Relaxed crystal structures

Ba3Sc2WO9 (P-3m1), relaxed in HSE06:
{"group": "P-3m1", "cell": {"a": 5.812, "c": 7.135}, "sites": [["Ba", "1a", 0, 0, 0], ["Ba", "2d", "1/3", "2/3", 0.3239], ["Sc", "2d", "1/3", "2/3", 0.8433], ["W", "1b", 0, 0, 0.5], ["O", "3e", 0.5, 0, 0], ["O", "6i", 0.1565, 0.8435, 0.6541]]}

Ra2CdWO6 (Fm-3m), relaxed in HSE06:
{"group": "Fm-3m", "cell": {"a": 8.445}, "sites": [["Ra", "8c", 0.25, 0.25, 0.25], ["Cd", "4b", 0.5, 0.5, 0.5], ["W", "4a", 0, 0, 0], ["O", "24e", 0.2272, 0, 0]]}

Tl4WO5 (I4), relaxed in HSE06:
{"group": "I4", "cell": {"a": 9.607, "c": 4.046}, "sites": [["Tl", "8c", 0.2983, 0.0917, 0.5], ["W", "2a", 0, 0, 0.0213], ["O", "2a", 0, 0, 0.4641], ["O", "8c", 0.1392, 0.139, -0.0398]]}

Ba2CdWO6 (P-3m1), relaxed in HSE06:
{"group": "P-3m1", "cell": {"a": 5.923, "c": 5.673}, "sites": [["Ba", "2d", "1/3", "2/3", 0.8411], ["Cd", "1b", 0, 0, 0.5], ["W", "1a", 0, 0, 0], ["O", "6i", 0.1523, 0.8477, 0.197]]}

Ba2CdWO6 (R3), relaxed in HSE06:
{"group": "R3", "cell": {"a": 5.877, "c": 16.106}, "sites": [["Ba", "3a", 0, 0, 0], ["Ba", "3a", 0, 0, 0.2563], ["Cd", "3a", 0, 0, 0.7752], ["W", "3a", 0, 0, 0.4779], ["O", "9b", 0.0332, 0.4417, 0.2065], ["O", "9b", 0.9139, 0.6033, 0.7322]]}
